Relaxed structures: F-43m AlP(110) on I-42d CuBSe2(101)

4 cells of AlP(110) on 3 of CuBSe2(101), with [1-11] along [1-3-1]; the film is strained by +2.4% and +0.6% in the plane and −0.5% along its normal. The learned potential PET-MAD placed the film on the substrate, for up to three pairs of terminations. DFT then relaxed up to 6 Å on each side of the interface, with the rest of the substrate held and the rest of the film rigid, and the same atoms of each slab alone.

The interface (40 Al, 24 B, 24 Cu, 40 P and 48 Se atoms), relaxed in r2SCAN+rVV10:
176
Lattice="7.91 5.4954 0 -7.91 5.4954 0 0 0 50.4" pbc="T T F"
Se -3.991 6.02 7.038
Se 1.282 6.02 7.038
Se 6.555 6.02 7.038
Se -1.547 3.812 7.736
Se 3.727 3.812 7.736
Se 1.09 9.307 7.736
B -2.347 1.992 7.922
B -4.984 7.487 7.922
B 0.29 7.487 7.922
B -2.644 5.412 8.456
B 2.629 5.412 8.456
B -0.008 10.907 8.456
Se 1.237 1.632 8.851
Se -1.399 7.128 8.851
Se 3.874 7.128 8.851
Cu -0.058 3.471 9.584
Cu -2.695 8.966 9.584
Cu 2.579 8.966 9.584
Se -3.705 5.069 10.21
Se 1.568 5.069 10.21
Se 6.841 5.069 10.21
Cu -5.27 6.785 10.743
Cu 0.004 6.785 10.743
Cu 5.277 6.785 10.743
Se -1.321 3.096 11.559
Se 3.953 3.096 11.559
Se 1.316 8.592 11.559
B -2.639 4.658 11.935
B 2.634 4.658 11.935
B -0.002 10.153 11.935
Se 1.075 0.86 12.502
Se -1.562 6.356 12.502
Se 3.712 6.356 12.502
B 0 2.55 13.081
B -2.637 8.046 13.081
B 2.637 8.046 13.081
Se -3.955 4.124 13.446
Se 1.318 4.124 13.446
Se -1.318 9.619 13.446
Cu -5.273 5.931 14.237
Cu 0 5.931 14.237
Cu 5.273 5.931 14.237
Se -1.075 2.125 14.816
Se -3.712 7.621 14.816
Se 1.562 7.621 14.816
Cu -2.637 3.815 15.394
Cu 2.637 3.815 15.394
Cu 0 9.311 15.394
Se -6.592 5.622 16.186
Se -1.318 5.622 16.186
Se 3.955 5.622 16.186
B 0 1.7 16.551
B -2.637 7.196 16.551
B 2.637 7.196 16.551
Se -4.198 3.39 17.129
Se 1.075 3.39 17.129
Se -1.562 8.886 17.129
B -5.273 5.08 17.707
B 0 5.08 17.707
B 5.273 5.08 17.707
Se -1.318 1.158 18.072
Se -3.955 6.654 18.072
Se 1.318 6.654 18.072
Cu -2.637 2.965 18.864
Cu 2.637 2.965 18.864
Cu 0 8.461 18.864
Se 4.188 4.648 19.44
Se -6.34 4.683 19.443
Se -1.082 4.666 19.426
Cu -0.036 0.832 20.041
Cu 2.59 6.297 20.026
Cu -2.747 6.285 20.103
Se 3.888 8.138 20.719
Se 1.337 2.624 20.779
Se -1.359 8.097 20.758
B -0.024 4.194 21.14
B -5.293 4.23 21.188
B 5.248 4.187 21.171
Se 1.077 5.861 21.781
Se 6.319 5.878 21.769
Se -4.191 5.85 21.983
B -2.69 2.112 22.199
B -0.018 7.604 22.258
B 2.572 2.07 22.378
Se -1.362 3.648 22.596
Se 1.197 9.26 22.622
Se 3.956 3.655 22.748
Cu 2.453 5.365 23.66
Cu 7.611 5.508 23.772
Cu -2.517 5.332 23.901
Se 4.059 7.272 23.852
Se 1.264 1.921 24.001
Se -0.925 7.233 24.043
Cu -5.025 3.702 24.316
Cu -2.116 9.24 24.332
Cu 0.577 4.088 24.742
P 2.436 5.112 25.944
P 6.562 5.12 25.893
P -1.358 4.714 25.961
Al 0.408 6.328 26.035
Al 4.538 6.301 26.017
Al 0.79 0.731 26.089
P -5.261 4.86 26.124
Al -3.282 6.024 26.27
Al 2.507 3.617 27.79
P -3.357 7.802 27.8
Al -1.373 9.168 27.809
P 0.588 2.217 27.899
Al -1.438 3.484 27.945
P 4.513 7.661 27.943
P 0.526 7.767 27.89
Al 2.567 8.999 27.987
Al 0.581 0.817 29.818
P 2.532 4.949 29.779
P -5.35 4.982 29.834
P -1.423 4.968 29.802
P 6.507 4.97 29.8
Al 0.551 6.319 29.79
Al 4.516 6.279 29.838
Al -3.383 6.357 29.773
P 0.565 2.222 31.724
Al -1.412 3.575 31.724
Al 2.543 3.575 31.724
P -3.39 7.717 31.724
P 0.565 7.717 31.724
P 4.52 7.717 31.724
Al -1.412 9.07 31.724
Al 2.543 9.07 31.724
Al 0.565 0.827 33.646
P -5.367 4.969 33.646
P -1.412 4.969 33.646
P 2.543 4.97 33.646
P 6.498 4.969 33.646
Al -3.39 6.323 33.646
Al 0.565 6.323 33.646
Al 4.52 6.323 33.646
P 0.565 2.222 35.568
Al -1.412 3.575 35.567
Al 2.543 3.575 35.567
P -3.39 7.717 35.568
P 0.565 7.717 35.568
P 4.52 7.717 35.568
Al -1.412 9.07 35.567
Al 2.543 9.07 35.567
Al 0.565 0.827 37.489
P -5.367 4.969 37.489
P -1.412 4.969 37.489
P 2.543 4.97 37.489
P 6.498 4.969 37.489
Al -3.39 6.323 37.489
Al 0.565 6.323 37.489
Al 4.52 6.323 37.489
P 0.566 2.197 39.422
Al -1.41 3.563 39.388
Al 2.545 3.563 39.388
P -3.389 7.693 39.422
P 0.566 7.693 39.422
P 4.521 7.693 39.422
Al -1.41 9.058 39.388
Al 2.545 9.058 39.388
P -5.368 4.969 41.323
P -1.413 4.969 41.323
P 2.542 4.969 41.323
P 6.497 4.969 41.323
Al 0.565 0.825 41.401
Al -3.389 6.32 41.401
Al 0.565 6.32 41.401
Al 4.52 6.32 41.401
Al -1.418 3.169 42.811
Al 2.537 3.169 42.811
Al -1.418 8.665 42.811
Al 2.537 8.665 42.811
P 0.56 2.086 43.398
P -3.395 7.581 43.398
P 0.56 7.582 43.398
P 4.515 7.582 43.398

The strained slab of F-43m AlP(110) alone (40 Al and 40 P atoms), relaxed in r2SCAN+rVV10:
80
Lattice="7.91 5.4954 0 -7.91 5.4954 0 0 0 30.72" pbc="T T F"
P -5.377 4.841 6.569
P -1.421 4.841 6.568
P 2.534 4.841 6.568
P 6.488 4.841 6.569
Al 0.556 0.427 7.157
Al -3.398 5.922 7.157
Al 0.556 5.921 7.157
Al 4.512 5.923 7.158
P 0.56 2.226 8.648
Al -1.416 3.576 8.565
Al 2.538 3.577 8.566
P -3.396 7.722 8.646
P 0.56 7.722 8.647
P 4.515 7.723 8.648
Al -1.416 9.072 8.566
Al 2.538 9.072 8.566
P -5.371 4.949 10.545
P -1.415 4.949 10.543
P 2.539 4.948 10.544
P 6.494 4.948 10.544
Al 0.563 0.816 10.58
Al -3.392 6.312 10.579
Al 0.563 6.312 10.58
Al 4.517 6.312 10.579
P 0.561 2.223 12.478
Al -1.416 3.577 12.478
Al 2.539 3.577 12.478
P -3.394 7.719 12.478
P 0.561 7.719 12.478
P 4.516 7.719 12.478
Al -1.416 9.072 12.478
Al 2.539 9.072 12.478
Al 0.561 0.829 14.399
P -5.371 4.971 14.399
P -1.416 4.971 14.399
P 2.539 4.971 14.399
P 6.494 4.971 14.399
Al -3.394 6.324 14.399
Al 0.561 6.324 14.399
Al 4.516 6.324 14.399
P 0.561 2.223 16.321
Al -1.416 3.577 16.321
Al 2.539 3.577 16.321
P -3.394 7.719 16.321
P 0.561 7.719 16.321
P 4.516 7.719 16.321
Al -1.416 9.072 16.321
Al 2.539 9.072 16.321
Al 0.561 0.829 18.242
P -5.371 4.971 18.242
P -1.416 4.971 18.242
P 2.539 4.971 18.242
P 6.494 4.971 18.242
Al -3.394 6.324 18.242
Al 0.561 6.324 18.242
Al 4.516 6.324 18.242
Al -1.414 3.564 20.142
Al 2.541 3.564 20.142
Al -1.414 9.06 20.142
Al 2.541 9.06 20.142
P 0.562 2.199 20.176
P -3.393 7.694 20.176
P 0.562 7.694 20.176
P 4.517 7.694 20.176
P -5.372 4.97 22.076
P -1.417 4.97 22.076
P 2.538 4.97 22.076
P 6.493 4.97 22.076
Al 0.561 0.826 22.154
Al -3.394 6.322 22.154
Al 0.561 6.322 22.154
Al 4.516 6.322 22.154
Al -1.422 3.171 23.565
Al 2.533 3.171 23.565
Al -1.422 8.666 23.565
Al 2.533 8.666 23.565
P 0.555 2.088 24.152
P -3.4 7.583 24.152
P 0.555 7.583 24.152
P 4.51 7.583 24.152

The interface (40 Al, 24 B, 24 Cu, 40 P and 48 Se atoms), relaxed in r2SCAN+rVV10:
176
Lattice="7.91 5.4954 0 -7.91 5.4954 0 0 0 50.4" pbc="T T F"
Se -3.314 2.655 7.009
Se 1.959 2.655 7.009
Se -0.678 8.151 7.009
Cu 0.083 1.523 7.279
Cu -2.554 7.018 7.279
Cu 2.72 7.018 7.279
Cu -5.023 3.924 8.061
Cu 0.25 3.924 8.061
Cu 5.524 3.924 8.061
Se -4.029 6.006 8.611
Se 1.244 6.006 8.611
Se 6.517 6.006 8.611
B -2.696 2.156 8.91
B 2.577 2.156 8.91
B -0.06 7.652 8.91
Se -1.565 3.82 9.538
Se 3.709 3.82 9.538
Se 1.072 9.315 9.538
B 0.003 0.025 10.108
B -2.634 5.52 10.108
B 2.639 5.52 10.108
Se 1.303 1.599 10.475
Se -1.333 7.095 10.475
Se 3.94 7.095 10.475
Cu -0.002 3.41 11.264
Cu -2.639 8.906 11.264
Cu 2.634 8.906 11.264
Se -3.711 5.089 11.839
Se 1.562 5.089 11.839
Se 6.835 5.089 11.839
Cu -5.273 6.781 12.414
Cu 0 6.781 12.414
Cu 5.273 6.781 12.414
Se -1.318 3.092 13.206
Se 3.955 3.092 13.206
Se 1.318 8.588 13.206
B -2.637 4.666 13.571
B 2.637 4.666 13.571
B 0 10.161 13.571
Se 1.075 0.86 14.149
Se -1.562 6.356 14.149
Se 3.712 6.356 14.149
B 0 2.55 14.727
B -2.637 8.046 14.727
B 2.637 8.046 14.727
Se -3.955 4.124 15.092
Se 1.318 4.124 15.092
Se -1.318 9.619 15.092
Cu -5.273 5.931 15.884
Cu 0 5.931 15.884
Cu 5.273 5.931 15.884
Se -1.075 2.125 16.462
Se -3.712 7.621 16.462
Se 1.562 7.621 16.462
Cu -2.637 3.815 17.041
Cu 2.637 3.815 17.041
Cu 0 9.311 17.041
Se -6.592 5.622 17.832
Se -1.318 5.622 17.832
Se 3.955 5.622 17.832
B 0 1.7 18.197
B -2.637 7.196 18.197
B 2.637 7.196 18.197
Se -4.198 3.39 18.776
Se 1.075 3.39 18.776
Se -1.562 8.886 18.776
B 5.274 5.072 19.331
B -5.283 5.069 19.37
B 0.006 5.098 19.352
Se -1.316 1.15 19.72
Se -3.948 6.632 19.748
Se 1.283 6.731 19.678
Cu -2.637 2.952 20.516
Cu 2.67 2.966 20.485
Cu -0.2 8.455 20.677
Se 4.156 4.722 21.032
Se -6.331 4.559 21.108
Se -1.095 4.692 21.075
Cu 2.849 6.558 21.516
Cu 0.016 0.752 21.627
Cu -2.611 6.467 21.716
Se 1.279 2.622 22.363
Se -3.793 2.737 22.587
B 5.172 4.215 22.748
B 0.095 4.261 22.749
Se -1.437 8.248 22.685
B -5.229 4.257 22.85
Se 1.006 6.145 22.93
Se 6.415 5.888 23.399
Se -4.258 5.958 23.497
B 2.368 2.17 24.031
B -2.441 2.188 24.13
Se 3.677 3.857 24.25
Se -1.066 3.793 24.356
Se 1.535 9.162 24.434
B 1.249 7.222 24.5
P 1.523 1.549 25.779
Al 7.32 5.754 25.797
P -2.427 7.021 26
P 5.208 6.987 25.98
Al 3.405 5.412 26.083
Al -4.37 5.765 26.07
P 1.289 6.534 26.235
Al -0.834 5.429 26.258
P -0.545 9.752 27.73
Al 1.438 2.803 27.842
P -4.565 4.186 27.85
Al -2.459 8.275 27.907
Al 1.377 8.318 27.86
Al -2.647 2.813 27.957
P 3.437 4.092 27.995
P -0.609 4.007 28.058
P 1.416 1.406 29.784
Al 7.354 5.543 29.765
Al -4.522 5.555 29.807
Al 3.355 5.556 29.843
P -2.533 6.907 29.846
P 1.385 6.928 29.806
P 5.339 6.866 29.827
Al -0.579 5.553 29.851
Al -2.552 2.799 31.738
Al 1.403 2.799 31.738
P -4.53 4.152 31.738
P -0.575 4.152 31.738
P 3.38 4.152 31.738
Al -2.552 8.294 31.738
Al 1.403 8.294 31.738
P -0.575 9.648 31.738
P 1.403 1.405 33.66
Al -4.53 5.547 33.66
Al -0.575 5.547 33.66
Al 3.38 5.547 33.66
Al 7.335 5.547 33.66
P -2.552 6.9 33.66
P 1.403 6.9 33.66
P 5.358 6.9 33.66
Al -2.552 2.799 35.581
Al 1.403 2.799 35.581
P -4.53 4.152 35.581
P -0.575 4.152 35.581
P 3.38 4.152 35.581
Al -2.552 8.294 35.581
Al 1.403 8.294 35.581
P -0.575 9.648 35.581
P 1.403 1.405 37.503
Al -4.53 5.547 37.503
Al -0.575 5.547 37.503
Al 3.38 5.547 37.503
Al 7.335 5.547 37.503
P -2.552 6.9 37.503
P 1.403 6.9 37.503
P 5.358 6.9 37.503
Al -2.55 2.811 39.402
Al 1.405 2.812 39.402
P -4.529 4.177 39.436
P -0.574 4.177 39.436
P 3.381 4.177 39.436
Al -2.55 8.307 39.402
Al 1.405 8.307 39.402
P -0.574 9.672 39.436
P 1.402 1.405 41.337
P -2.553 6.901 41.337
P 1.402 6.901 41.337
P 5.357 6.901 41.337
Al -4.529 5.549 41.415
Al -0.574 5.549 41.415
Al 3.38 5.549 41.415
Al 7.335 5.549 41.415
Al -2.558 3.205 42.825
Al 1.397 3.205 42.825
Al -2.558 8.7 42.825
Al 1.397 8.7 42.825
P -4.535 4.288 43.412
P -0.58 4.288 43.412
P 3.375 4.288 43.412
P -0.58 9.784 43.412
